Relaxed structures: P63/mmc TaS2(0001) on R-3m NaTlO2(10-14)

7 cells of TaS2(0001) on 3 of NaTlO2(10-14), with [11-20] along [1-210]; the film is strained by +4.5% and −4.1% in the plane and −0.3% along its normal. The learned potential PET-MAD placed the film on the substrate, for up to three pairs of terminations. DFT then relaxed up to 6 Å on each side of the interface, with the rest of the substrate held and the rest of the film rigid, and the same atoms of each slab alone.

The interface (30 Na, 60 O, 28 S, 14 Ta and 30 Tl atoms), relaxed in r2SCAN+rVV10:
162
Lattice="3.3565 0 0 0 19.975 0 0 0 48" pbc="T T F"
Na 1.681 4.779 7.281
O 0.007 6.567 7.251
Na 1.681 11.437 7.281
O 0.007 13.225 7.251
Na 1.681 18.096 7.281
O 0.007 19.883 7.251
Tl 1.682 1.352 7.362
O 3.35 2.926 7.367
Tl 1.682 8.011 7.362
O 3.35 9.585 7.367
Tl 1.682 14.669 7.362
O 3.35 16.243 7.367
O 1.678 1.545 9.67
Tl 3.356 3.103 9.692
O 1.677 4.68 9.745
Na 3.356 6.441 9.71
O 1.678 8.204 9.67
Tl 3.356 9.761 9.692
O 1.677 11.338 9.745
Na 3.356 13.099 9.71
O 1.678 14.862 9.67
Tl 3.356 16.419 9.692
O 1.677 17.997 9.745
Na 3.356 19.757 9.71
O 0 3.227 11.993
O 0 9.886 11.993
O 0 16.544 11.993
Na 1.678 1.472 12.058
Tl 1.678 4.801 12.058
O 0 6.375 12.123
Na 1.678 8.13 12.058
Tl 1.678 11.46 12.058
O 0 13.034 12.123
Na 1.678 14.789 12.058
Tl 1.678 18.118 12.058
O 0 19.692 12.123
Na 0 3.164 14.422
O 1.678 4.919 14.357
Tl 0 6.493 14.422
Na 0 9.823 14.422
O 1.678 11.578 14.357
Tl 0 13.152 14.422
Na 0 16.481 14.422
O 1.678 18.236 14.357
Tl 0 19.81 14.422
O 1.678 1.409 14.487
O 1.678 8.068 14.487
O 1.678 14.726 14.487
O 0 6.612 16.721
O 0 13.27 16.721
O 0 19.928 16.721
Tl 1.678 1.527 16.785
Na 1.678 4.856 16.785
Tl 1.678 8.185 16.785
Na 1.678 11.515 16.785
Tl 1.678 14.844 16.785
Na 1.678 18.173 16.785
O 0 3.101 16.85
O 0 9.759 16.85
O 0 16.418 16.85
O 1.678 1.645 19.084
Tl 0 3.219 19.149
Na 0 6.548 19.149
O 1.678 8.303 19.084
Tl 0 9.878 19.149
Na 0 13.207 19.149
O 1.678 14.962 19.084
Tl 0 16.536 19.149
Na 0 19.865 19.149
O 1.678 4.793 19.214
O 1.678 11.452 19.214
O 1.678 18.11 19.214
O 0 3.337 21.448
O 0 9.996 21.448
O 0 16.654 21.448
Na 1.678 1.582 21.513
Tl 1.678 4.911 21.513
Na 1.678 8.241 21.513
Tl 1.678 11.57 21.513
Na 1.678 14.899 21.513
Tl 1.678 18.228 21.513
O 0 6.485 21.577
O 0 13.144 21.577
O 0 19.802 21.577
O 1.678 5.029 23.811
O 1.678 11.688 23.811
O 1.678 18.346 23.811
O 1.678 1.519 23.941
Na 0 3.274 23.876
Tl 0 6.603 23.876
O 1.678 8.177 23.941
Na 0 9.933 23.876
Tl 0 13.262 23.876
O 1.678 14.836 23.941
Na 0 16.591 23.876
Tl 0 19.92 23.876
O 0.01 0.07 26.181
Tl 1.682 1.64 26.243
Na 1.675 4.956 26.23
O 0.018 6.728 26.186
Tl 1.687 8.3 26.243
Na 1.653 11.617 26.235
O 3.342 13.388 26.191
Tl 1.671 14.96 26.243
Na 1.677 18.279 26.223
O 3.356 3.188 26.28
O 3.355 9.848 26.279
O 3.355 16.507 26.272
O 1.742 1.802 28.55
Tl 3.331 3.37 28.598
O 1.598 4.811 28.645
O 1.811 8.454 28.554
Tl 3.315 10.032 28.599
O 1.7 15.147 28.551
Tl 3.346 16.714 28.584
O 1.647 18.153 28.62
Na 0.024 6.617 28.687
O 1.524 11.474 28.658
Na 3.301 13.284 28.703
Na 0.011 19.941 28.684
S 1.836 0.037 31.559
S 0.399 2.9 31.608
S 2.327 5.787 31.597
S 0.874 8.625 31.648
S 1.353 14.29 31.637
S 3.279 17.125 31.644
S 2.808 11.458 31.684
Ta 0.202 0.951 33.131
Ta 2.137 3.903 33.149
Ta 0.69 6.685 33.177
Ta 2.607 9.544 33.216
Ta 1.171 12.428 33.232
Ta 3.082 15.211 33.201
Ta 1.653 18.159 33.159
S 1.84 0.066 34.703
S 0.403 2.885 34.659
S 2.326 5.753 34.732
S 0.877 8.588 34.749
S 3.28 17.166 34.692
S 2.802 11.444 34.767
S 1.358 14.326 34.773
S 2.152 1.933 37.68
S 0.713 4.787 37.68
S 2.631 7.64 37.68
S 1.193 10.494 37.68
S 3.111 13.348 37.68
S 1.672 16.201 37.68
S 0.234 19.055 37.68
Ta 0.423 0.983 39.223
Ta 2.341 3.836 39.223
Ta 0.902 6.69 39.223
Ta 2.82 9.543 39.223
Ta 1.382 12.397 39.223
Ta 3.3 15.251 39.223
Ta 1.861 18.104 39.223
S 2.152 1.931 40.779
S 0.714 4.784 40.779
S 2.632 7.638 40.779
S 1.194 10.492 40.779
S 3.112 13.345 40.779
S 1.673 16.199 40.779
S 0.234 19.052 40.779

The strained slab of P63/mmc TaS2(0001) alone (28 S and 14 Ta atoms), relaxed in r2SCAN+rVV10:
42
Lattice="3.3565 0 0 0 19.975 0 0 0 22.4" pbc="T T F"
S 1.853 0.056 6.618
S 0.414 2.91 6.618
S 2.332 5.765 6.619
S 0.894 8.618 6.62
S 2.812 11.472 6.62
S 1.374 14.325 6.62
S 3.291 17.178 6.619
Ta 0.227 1.007 8.173
Ta 2.145 3.861 8.173
Ta 0.708 6.713 8.175
Ta 2.626 9.567 8.175
Ta 1.187 12.422 8.176
Ta 3.104 15.274 8.175
Ta 1.665 18.128 8.174
S 1.857 0.062 9.717
S 0.419 2.915 9.717
S 2.338 5.768 9.718
S 0.899 8.621 9.719
S 2.817 11.476 9.719
S 1.378 14.33 9.72
S 3.296 17.183 9.718
S 2.148 1.953 12.683
S 0.709 4.807 12.683
S 2.627 7.66 12.683
S 1.189 10.514 12.683
S 3.107 13.367 12.683
S 1.668 16.221 12.683
S 0.23 19.075 12.683
Ta 0.419 1.003 14.226
Ta 2.337 3.856 14.226
Ta 0.898 6.71 14.226
Ta 2.816 9.563 14.226
Ta 1.378 12.417 14.226
Ta 3.296 15.271 14.226
Ta 1.857 18.124 14.226
S 2.149 1.951 15.782
S 0.71 4.804 15.782
S 2.628 7.658 15.782
S 1.19 10.511 15.782
S 3.108 13.365 15.782
S 1.669 16.219 15.782
S 0.231 19.072 15.782
